Relaxed surfaces of Ba6Lu2Al4O15 (P2/c)

Miller indices refer to the conventional cell with roughly a = 7.9 Å, b = 5.9 Å, c = 18.4 Å, beta = 91.6°. A slab's termination, or an adsorbate's site, needn't be the most stable one. Unless it was free, the lattice is the bulk crystal's, which may come from another functional.

A (100) slab (16 Al, 24 Ba, 8 Lu and 60 O atoms), relaxed in r2SCAN with the first 46 atoms held:
108
Lattice="5.8698 0 0 0 18.2816 0 0 0 31.3705" pbc="T T F"
O 4.338 7.223 12.219
O 1.532 16.364 12.219
Al 1.55 4.273 13.523
Al 4.32 13.414 13.523
O 5.862 0.053 13.619
O 2.855 0.154 13.629
O 0.008 9.194 13.619
O 3.015 9.295 13.629
Lu 4.406 1.685 13.718
O 0.225 3.103 13.697
Al 4.415 8.187 13.718
Lu 1.464 10.826 13.718
O 5.645 12.244 13.697
Al 1.455 17.328 13.718
O 3.054 3.442 13.897
O 2.816 12.583 13.897
O 1.062 5.774 14.224
O 4.808 14.915 14.224
O 4.39 7.586 15.394
O 1.48 16.727 15.394
Ba 1.493 1.607 15.695
Ba 4.794 4.686 15.685
Ba 1.493 7.765 15.675
Ba 4.377 10.747 15.695
Ba 1.076 13.826 15.685
Ba 4.377 16.906 15.675
O 4.39 1.785 15.976
O 1.48 10.926 15.976
O 1.062 3.597 17.146
O 4.808 12.738 17.146
O 3.054 5.929 17.474
O 2.816 15.07 17.474
O 3.015 0.077 17.742
Al 4.415 1.184 17.652
O 0.225 6.268 17.674
Lu 4.406 7.686 17.653
O 2.855 9.218 17.742
Al 1.455 10.325 17.652
O 5.645 15.409 17.674
Lu 1.464 16.827 17.653
O 0.008 0.177 17.752
Al 1.55 5.098 17.848
O 5.862 9.318 17.752
Al 4.32 14.239 17.848
O 4.338 2.148 19.152
O 1.532 11.289 19.152
Ba 1.702 1.637 7.96
Ba 4.193 10.422 8.078
Ba 1.14 13.399 8.199
O 4.1 1.726 8.358
O 1.621 11.046 8.384
O 4.586 12.662 8.969
O 1.265 3.372 9.443
O 2.713 14.825 9.664
Al 4.404 0.856 9.808
O 2.992 5.91 9.774
O 2.923 9.117 9.937
O 5.75 9.236 9.852
Al 1.436 10.093 9.873
O 5.734 15.062 9.872
O 0.083 18.239 9.884
Al 1.53 4.979 10.023
O 0.152 6.075 10.014
Al 4.275 14.07 9.985
O 3.006 18.028 10.019
Lu 4.401 7.421 10.109
Lu 1.451 16.625 10.103
O 4.394 1.695 11.43
Ba 4.481 4.302 11.354
O 1.452 11.058 11.401
Ba 1.46 1.689 11.572
Ba 4.396 10.751 11.649
O 4.199 13.624 11.72
O 1.693 4.596 11.785
Ba 1.334 13.695 11.883
Ba 1.461 7.386 12.018
Ba 4.412 16.766 11.995
Ba 1.458 1.746 19.376
Ba 4.409 11.126 19.353
Ba 4.536 4.817 19.488
O 4.176 13.917 19.585
O 1.67 4.888 19.651
Ba 1.473 7.761 19.721
Ba 4.41 16.823 19.799
O 1.476 16.817 19.941
O 4.417 7.454 19.969
Ba 1.389 14.21 20.016
Lu 4.419 1.887 21.268
Lu 1.469 11.091 21.261
Al 4.34 13.533 21.348
O 2.864 0.484 21.351
Al 1.595 4.442 21.386
O 2.946 9.395 21.434
O 5.718 12.437 21.356
O 5.786 0.273 21.486
O 0.135 3.45 21.498
Al 4.434 8.419 21.498
O 0.12 9.276 21.519
O 2.878 12.602 21.596
Al 1.465 17.656 21.563
O 3.157 3.687 21.707
O 4.605 15.141 21.927
O 1.284 5.85 22.401
O 4.249 7.466 22.987
O 1.769 16.786 23.013
Ba 4.73 5.114 23.172
Ba 1.677 8.09 23.293
Ba 4.168 16.875 23.411

A (100) slab (16 Al, 24 Ba, 8 Lu and 60 O atoms), relaxed in r2SCAN with the first 44 atoms held:
108
Lattice="5.8698 0 0 0 18.2816 0 0 0 31.1481" pbc="T T F"
O 1.062 3.597 13.254
O 4.808 12.738 13.254
O 3.054 5.929 13.581
O 2.816 15.07 13.581
O 3.015 0.077 13.849
Al 4.415 1.184 13.76
O 0.225 6.268 13.781
Lu 4.406 7.686 13.76
O 2.855 9.218 13.849
Al 1.455 10.325 13.76
O 5.645 15.409 13.781
Lu 1.464 16.827 13.76
O 0.008 0.177 13.859
O 5.862 9.318 13.859
Al 1.55 5.098 13.955
Al 4.32 14.239 13.955
O 4.338 2.148 15.259
O 1.532 11.289 15.259
Ba 1.454 1.863 15.463
Ba 4.415 11.004 15.463
O 1.69 4.801 15.685
Ba 4.519 4.801 15.685
Ba 1.35 13.942 15.685
O 4.18 13.942 15.685
Ba 1.454 7.739 15.908
Ba 4.415 16.88 15.908
O 4.338 7.454 16.111
O 1.532 16.595 16.111
Al 1.55 4.504 17.415
Al 4.32 13.645 17.415
O 5.862 0.284 17.512
O 2.855 0.384 17.521
O 0.008 9.424 17.512
O 3.015 9.525 17.521
Lu 4.406 1.916 17.61
O 0.225 3.333 17.589
Al 4.415 8.418 17.611
Lu 1.464 11.057 17.61
O 5.645 12.474 17.589
Al 1.455 17.559 17.611
O 3.054 3.672 17.789
O 2.816 12.813 17.789
O 1.062 6.004 18.117
O 4.808 15.145 18.117
O 1.654 4.826 7.699
O 4.215 13.967 7.699
Ba 4.339 4.612 7.823
Ba 1.531 13.753 7.823
Ba 1.468 7.28 8.307
Ba 4.402 16.421 8.307
O 4.364 6.904 8.652
O 1.506 16.045 8.652
Al 1.474 4.174 9.335
Al 4.396 13.315 9.335
O 0.013 3.174 9.586
O 5.857 12.314 9.586
O 2.972 3.289 9.734
O 2.898 12.43 9.734
O 2.934 0.023 9.775
O 0.044 9.139 9.783
O 2.935 9.164 9.775
O 5.825 18.28 9.783
Al 4.419 8.179 9.87
Al 1.451 17.32 9.87
Lu 4.388 1.628 9.995
Lu 1.482 10.769 9.995
O 1.213 5.632 10.322
O 4.657 14.773 10.322
Ba 4.789 4.815 11.646
O 4.43 7.614 11.57
Ba 1.08 13.955 11.646
O 1.44 16.755 11.57
Ba 1.466 1.658 11.744
Ba 4.403 10.799 11.744
Ba 1.517 7.688 11.815
Ba 4.353 16.829 11.815
O 4.375 1.832 12.095
O 1.495 10.973 12.095
O 4.363 7.937 19.316
O 1.507 17.078 19.316
Ba 1.486 1.828 19.514
Ba 1.433 8.025 19.507
Ba 4.384 10.969 19.514
Ba 4.437 17.166 19.507
O 4.494 1.795 19.788
O 1.376 10.936 19.788
Ba 4.489 4.467 20.226
Ba 1.381 13.608 20.226
O 1.331 3.855 21.245
O 4.539 12.995 21.245
Lu 4.362 7.938 21.399
Lu 1.508 17.079 21.399
Al 4.491 1.341 21.533
Al 1.459 5.52 21.521
O 2.947 6.302 21.458
O 0.06 6.461 21.515
Al 1.379 10.482 21.533
Al 4.411 14.661 21.521
O 2.923 15.443 21.458
O 5.809 15.602 21.515
O 3.042 0.312 21.685
O 0.181 0.523 21.734
O 2.827 9.453 21.685
O 5.688 9.664 21.734
O 4.169 2.752 22.484
O 1.701 11.893 22.484
Ba 1.806 2.2 23.082
Ba 4.064 11.341 23.082

A (101) slab (16 Al, 24 Ba, 8 Lu and 60 O atoms), relaxed in r2SCAN:
108
Lattice="5.8698 0 0 0 20.0825 0 0 0 30.0983" pbc="T T F"
O 1.28 2.876 7.949
Al 1.528 1.23 8.201
O 4.325 5.134 8.344
Ba 1.659 5.236 8.292
O 3.04 0.546 8.531
O 0.166 0.306 8.619
Ba 4.336 15.325 9.055
Ba 4.65 2.707 9.254
Lu 4.411 19.147 9.283
Ba 1.423 12.633 9.643
O 4.27 12.611 9.584
O 1.611 15.069 9.562
O 5.804 7.79 9.69
O 5.797 17.476 9.724
O 2.925 17.585 9.717
O 2.819 7.563 9.819
Al 1.439 8.516 9.795
Lu 4.452 6.086 10.136
Al 1.453 16.696 10.199
O 1.539 10.098 10.389
Ba 4.374 9.843 10.694
O 3.055 4.457 10.827
O 0.266 4.834 10.804
Ba 1.459 19.734 11.01
O 4.367 20.008 11.2
Al 4.335 12.979 11.319
O 1.175 2.104 11.389
Al 1.55 3.785 11.443
O 4.7 14.665 11.521
O 5.675 12.026 12.008
O 2.839 12.338 12.019
O 1.444 16.882 11.994
Ba 4.354 17.086 12.174
Ba 1.487 6.843 12.455
O 4.331 6.789 12.708
Lu 1.46 10.75 12.675
Al 4.402 0.11 12.965
Ba 4.51 4.183 13.115
O 0.013 9.165 13.119
O 3.036 9.284 13.085
O 1.623 4.205 13.185
Ba 1.102 14.334 13.186
O 3.003 19.236 13.505
O 5.866 19.327 13.462
Al 4.422 8.282 13.635
O 4.344 1.626 13.865
Lu 1.453 17.79 14.029
Ba 1.461 1.446 14.142
Ba 4.38 11.438 14.449
O 2.814 16.108 14.533
O 5.651 16.458 14.552
O 1.476 11.651 14.681
Al 1.55 4.597 14.917
O 1.139 6.273 15.01
O 4.73 13.809 15.088
Al 4.32 15.485 15.181
O 4.394 8.431 15.417
O 0.219 3.625 15.546
O 3.056 3.975 15.565
Ba 1.49 8.645 15.649
Ba 4.409 18.637 15.956
Lu 4.417 2.292 16.07
O 1.526 18.456 16.234
Al 1.448 11.801 16.463
O 0.004 0.755 16.637
O 2.867 0.847 16.594
Ba 4.767 5.749 16.912
O 4.246 15.877 16.913
O 2.834 10.799 17.013
O 5.857 10.917 16.979
Ba 1.36 15.9 16.983
Al 1.468 19.973 17.134
Lu 4.41 9.332 17.424
O 1.539 13.294 17.39
Ba 4.383 13.24 17.643
Ba 1.516 2.997 17.925
O 4.426 3.2 18.104
O 3.031 7.744 18.079
O 0.195 8.057 18.09
O 1.17 5.417 18.578
Al 4.32 16.298 18.656
O 4.695 17.978 18.709
Al 1.535 7.103 18.78
O 1.502 0.074 18.898
Ba 4.411 0.348 19.088
O 5.604 15.248 19.294
O 2.814 15.625 19.272
Ba 1.496 10.24 19.404
O 4.331 9.984 19.709
Al 4.417 3.387 19.899
Lu 1.418 13.997 19.962
Al 4.431 11.566 20.304
O 3.051 12.519 20.279
O 2.945 2.498 20.381
O 0.073 2.606 20.374
O 0.066 12.292 20.408
O 4.259 5.013 20.536
Ba 4.446 7.45 20.455
O 1.6 7.471 20.514
Lu 1.459 0.935 20.815
Ba 1.22 17.375 20.845
Ba 1.534 4.757 21.044
O 5.704 19.776 21.479
O 2.83 19.536 21.567
Ba 4.211 14.846 21.806
O 1.545 14.949 21.755
Al 4.342 18.852 21.898
O 4.589 17.207 22.15

A (001) slab (8 Al, 12 Ba, 4 Lu and 30 O atoms), relaxed in r2SCAN with the first 28 atoms held:
54
Lattice="5.8698 0 0 0 7.7887 0 0 0 33.7405" pbc="T T F"
Ba 1.493 3.948 12.168
Al 4.415 5.892 12.649
O 2.855 1.84 13.559
O 5.862 1.827 13.66
O 0.008 5.962 13.658
O 3.015 5.949 13.758
Al 1.455 1.896 14.669
Ba 4.377 3.84 15.149
Ba 4.415 0.174 15.297
O 1.48 3.554 15.319
Lu 1.464 5.815 15.286
O 1.532 0.369 15.588
O 5.645 5.794 16.704
O 2.816 5.584 17.037
O 4.808 2.331 17.096
Al 4.32 5.933 17.879
Ba 1.076 3.759 18.227
Ba 1.35 7.653 18.227
O 4.18 7.653 18.227
Al 4.32 1.585 18.575
O 2.816 1.934 19.417
O 4.808 5.187 19.358
O 5.645 1.725 19.75
O 1.532 7.149 20.866
O 1.48 3.964 21.135
Lu 1.464 1.704 21.168
Ba 4.415 7.344 21.157
Ba 4.377 3.678 21.305
O 0.616 2.678 8.152
O 3.631 6.181 8.246
Ba 4.726 0.676 8.495
O 1.533 0.197 8.978
Al 2.152 6.402 9.01
Ba 4.917 4.277 9.3
Al 1.523 1.931 9.408
O 3.13 2.217 10.111
O 1.319 5.459 10.137
O 0.343 1.979 10.761
O 4.351 7.416 11.716
Lu 4.412 1.894 11.973
O 4.425 4.235 11.992
Ba 1.42 7.65 12.062
Al 1.449 5.616 21.773
O 3.066 1.572 22.627
O 5.778 5.674 22.661
O 0.073 1.613 22.875
O 2.772 5.653 22.987
Al 4.416 1.633 23.799
Ba 1.527 3.583 24.289
O 4.313 3.315 24.443
Lu 4.626 5.601 24.416
Ba 1.532 7.588 24.427
O 4.329 0.044 24.612
O 0.574 5.547 25.399

A (013) slab (24 Al, 36 Ba, 12 Lu and 90 O atoms), relaxed in r2SCAN:
162
Lattice="7.7887 0 0 -0.5409 25.3774 0 0 0 28.6487" pbc="T T F"
O 1.899 12.625 8.015
O 1.641 25.374 8.009
Ba 3.823 14.285 8.052
O 5.558 16.628 8.143
Ba 4.208 1.515 8.205
O 5.935 3.536 8.157
Ba 7.145 18.551 8.16
Ba 0.552 1.816 8.262
Ba 0.222 14.325 8.343
Ba 4.35 5.585 8.587
O 2.643 3.251 8.981
O 2.268 15.554 9.398
Al 1.927 11.893 9.626
Al 1.669 24.589 9.59
O 1.613 18.571 9.713
O 5.774 14.389 9.81
Al 5.845 16.184 9.799
O 7.018 20.295 9.843
Al 6.281 3.477 9.872
O 4.273 7.838 9.936
O 7.47 7.804 9.989
O -0.216 16.573 9.986
O 1.6 22.865 10.047
Lu 1.826 8.046 10.09
O 1.893 10.191 10.097
Lu 1.782 20.732 10.069
O 2.149 5.832 10.16
O 3.565 12.489 10.201
Al 1.516 16.895 10.219
O 3.909 20.612 10.168
O 3.342 25.108 10.194
O 5.993 1.765 10.282
O 0.198 3.615 10.272
Al 1.891 4.096 10.33
O 5.703 22.872 10.325
O 0.073 25.27 10.277
Lu 5.733 12.285 10.418
O 0.35 12.595 10.365
Lu 5.573 24.945 10.362
Al 5.882 8.446 10.454
O 5.909 10.223 10.457
Al 5.58 21.134 10.464
O 5.437 4.718 10.742
O 5.149 16.788 11.262
O 2.242 3.655 12.023
Ba 7.582 5.94 12.023
Ba 3.628 14.69 11.969
O 1.737 16.75 11.984
Ba 3.777 10.146 12.146
Ba 3.553 22.921 12.143
O 1.819 8.116 12.193
O 5.868 8.093 12.237
Ba -0.24 14.631 12.215
Ba 3.722 18.698 12.164
Ba 7.357 18.65 12.162
O 1.561 20.702 12.154
Ba -0.059 23.035 12.195
Ba 0.251 1.722 12.263
Ba 3.929 6.056 12.285
Ba 0.173 10.321 12.268
O 5.705 20.874 12.252
O 5.528 12.746 12.432
O 5.552 24.957 12.418
Ba 4.104 1.621 12.532
O 2.066 24.658 13.178
O 2.36 11.41 13.788
Al 1.65 20.538 13.947
O 7.433 3.694 14.015
Al 1.862 7.856 13.967
O 1.864 14.426 13.999
Al 5.899 12.227 14.081
O -0.169 12.59 14.15
O 7.145 16.393 14.125
O 4.267 3.902 14.23
O 1.807 6.099 14.194
O 5.753 10.475 14.192
Al 5.7 24.836 14.182
Lu 1.962 3.939 14.259
O 3.96 16.537 14.275
Lu 1.712 16.621 14.266
O 1.597 18.799 14.275
O 3.522 8.317 14.419
Lu 5.827 8.28 14.39
O 5.651 18.797 14.373
Lu 5.536 20.975 14.382
O 3.288 21.059 14.374
O 2.036 1.744 14.457
O 5.982 6.12 14.455
Al 1.547 12.76 14.467
O 0.102 21.203 14.524
O -0.372 25.007 14.499
O 0.356 8.525 14.634
O 5.384 23.17 14.65
Al 1.348 25.369 14.568
Al 5.927 4.363 14.681
Al 5.598 17.059 14.702
O 5.429 0.809 14.861
O 5.182 12.939 15.471
Ba 3.685 10.599 16.117
O 1.695 12.639 16.231
O 1.719 24.85 16.217
Ba 7.616 1.898 16.381
O 1.921 4.126 16.412
Ba 3.86 6.163 16.364
Ba 7.538 10.497 16.386
O 1.543 16.722 16.397
Ba -0.301 22.966 16.434
Ba 4.012 2.073 16.503
O 5.97 4.103 16.456
Ba 7.307 14.562 16.454
Ba 3.695 14.676 16.506
O 5.687 16.894 16.495
Ba -0.109 18.946 16.487
Ba 3.525 18.898 16.484
Ba 0.207 6.279 16.625
O 5.547 8.564 16.626
O 5.511 20.846 16.665
Ba 3.62 22.907 16.68
O 2.099 20.809 17.386
O 2.351 7.501 17.906
O 1.879 1.996 18.191
Al 1.906 3.773 18.195
Al 1.668 16.463 18.185
Lu 1.515 25.312 18.231
Al 5.897 8.123 18.319
Lu 1.675 12.652 18.287
O 1.545 14.725 18.323
O 6.898 25.001 18.284
O 7.591 8.604 18.377
O 1.796 10.454 18.367
O 7.175 12.326 18.372
Al 5.732 20.702 18.43
O 3.682 25.107 18.447
O 5.639 6.387 18.488
O 3.906 12.488 18.454
O 3.339 16.985 18.481
O 5.896 2.028 18.552
Lu 5.963 4.173 18.559
O 5.648 14.732 18.601
Lu 5.466 16.864 18.58
O 0.319 4.415 18.659
O 3.516 4.381 18.713
O -0.325 21.024 18.663
Al 1.508 8.742 18.777
O 0.23 17.301 18.806
O 1.474 23.207 18.838
O 5.635 19.025 18.935
Al 1.402 21.412 18.85
Al 5.862 0.326 19.023
Al 5.579 13.008 19.058
O 4.98 22.043 19.25
O 5.146 8.968 19.668
Ba 3.439 6.634 20.061
Ba 7.026 23.271 20.306
Ba 7.236 10.403 20.387
Ba 3.581 10.704 20.444
O 1.853 8.683 20.491
Ba 0.103 19.045 20.489
O 1.69 20.969 20.506
O 5.607 12.222 20.639
Ba 3.425 23.311 20.597
O 5.349 24.972 20.633
